Relaxed surfaces of V3Mo2O12 (Pbcn)

Miller indices refer to the conventional cell with roughly a = 12.9 Å, b = 9.2 Å, c = 9.3 Å. A slab's termination, or an adsorbate's site, needn't be the most stable one. Unless it was free, the lattice is the bulk crystal's, which may come from another functional.

A (100) slab with CO added as an adsorbate (1 C, 8 Mo, 49 O and 12 V atoms, net moment 12 μB), relaxed in r2SCAN with the first 50 atoms held:
70
Lattice="9.133 0 0 0 9.1968 0 0 0 27.1233" pbc="T T F"
O 6.113 4.275 5.975
O 3.02 8.873 5.975
O 6.003 1.612 6.897
O 3.13 6.21 6.897
V 5.578 3.386 7.164
V 3.555 7.984 7.164
O 3.824 3.653 7.385
O 5.309 8.252 7.385
O 1.13 3.485 7.693
O 8.003 8.084 7.693
Mo 6.698 0.211 7.866
Mo 2.435 4.81 7.866
O 8.279 1.465 8.126
O 0.854 6.063 8.126
O 6.253 3.944 8.649
O 2.88 8.542 8.649
V 0.27 2.446 8.888
V 8.863 7.045 8.888
O 6.286 0.331 9.61
O 2.847 4.929 9.61
O 1.385 1.466 9.728
O 7.748 6.064 9.728
O 8.557 3.441 9.995
O 0.576 8.039 9.995
Mo 6.892 4.437 10.43
Mo 2.241 9.036 10.43
O 3.859 0.839 10.785
O 5.274 5.438 10.785
V 5.546 1.114 11.068
O 6.052 2.748 11.076
V 3.587 5.712 11.068
O 3.081 7.346 11.076
O 1.536 0.245 12.19
O 7.597 4.843 12.19
O 6.102 0.245 12.434
O 3.031 4.843 12.434
O 1.485 2.748 13.547
O 7.648 7.346 13.547
V 0.979 1.114 13.555
V 8.154 5.712 13.555
O 8.425 0.839 13.838
O 0.708 5.438 13.838
Mo 2.326 4.437 14.193
Mo 6.807 9.036 14.193
O 3.99 3.441 14.628
O 5.143 8.039 14.628
O 5.952 1.466 14.896
O 3.181 6.064 14.896
O 1.72 0.331 15.014
O 7.413 4.929 15.014
V 4.84 2.444 15.715
V 4.303 7.04 15.739
O 1.715 3.961 15.968
O 7.455 8.63 15.973
O 3.725 1.459 16.507
O 5.428 6.081 16.535
Mo 2.167 0.248 16.75
Mo 7.009 4.824 16.817
O 5.7 3.455 16.861
O 3.435 8.086 16.926
O 8.418 3.622 17.234
O 0.768 8.341 17.285
V 8.152 8.063 17.446
V 1.024 3.405 17.457
O 7.886 6.288 17.543
O 1.476 1.649 17.736
O 1.537 4.308 18.65
O 7.539 8.825 18.692
C 6.39 4.714 19.106
O 6.092 4.693 20.187

A (100) slab (8 Mo, 48 O and 12 V atoms, net moment 12 μB), relaxed in r2SCAN with the first 50 atoms held:
68
Lattice="9.133 0 0 0 9.1968 0 0 0 27.1233" pbc="T T F"
O 6.113 4.275 5.975
O 3.02 8.873 5.975
O 6.003 1.612 6.897
O 3.13 6.21 6.897
V 5.578 3.386 7.164
V 3.555 7.984 7.164
O 3.824 3.653 7.385
O 5.309 8.252 7.385
O 1.13 3.485 7.693
O 8.003 8.084 7.693
Mo 6.698 0.211 7.866
Mo 2.435 4.81 7.866
O 8.279 1.465 8.126
O 0.854 6.063 8.126
O 6.253 3.944 8.649
O 2.88 8.542 8.649
V 0.27 2.446 8.888
V 8.863 7.045 8.888
O 6.286 0.331 9.61
O 2.847 4.929 9.61
O 1.385 1.466 9.728
O 7.748 6.064 9.728
O 8.557 3.441 9.995
O 0.576 8.039 9.995
Mo 6.892 4.437 10.43
Mo 2.241 9.036 10.43
O 3.859 0.839 10.785
O 5.274 5.438 10.785
V 5.546 1.114 11.068
O 6.052 2.748 11.076
V 3.587 5.712 11.068
O 3.081 7.346 11.076
O 1.536 0.245 12.19
O 7.597 4.843 12.19
O 6.102 0.245 12.434
O 3.031 4.843 12.434
O 1.485 2.748 13.547
O 7.648 7.346 13.547
V 0.979 1.114 13.555
V 8.154 5.712 13.555
O 8.425 0.839 13.838
O 0.708 5.438 13.838
Mo 2.326 4.437 14.193
Mo 6.807 9.036 14.193
O 3.99 3.441 14.628
O 5.143 8.039 14.628
O 5.952 1.466 14.896
O 3.181 6.064 14.896
O 1.72 0.331 15.014
O 7.413 4.929 15.014
V 4.837 2.447 15.735
V 4.296 7.045 15.736
O 1.688 3.946 15.973
O 7.444 8.545 15.973
O 3.713 1.465 16.497
O 5.42 6.064 16.498
Mo 2.131 0.213 16.758
Mo 7.002 4.81 16.758
O 5.697 3.486 16.93
O 3.434 8.085 16.93
O 8.391 3.655 17.238
O 0.741 8.258 17.242
V 1.013 3.389 17.459
V 8.119 7.987 17.46
O 1.439 1.616 17.727
O 7.698 6.211 17.725
O 1.548 4.279 18.647
O 7.579 8.872 18.648
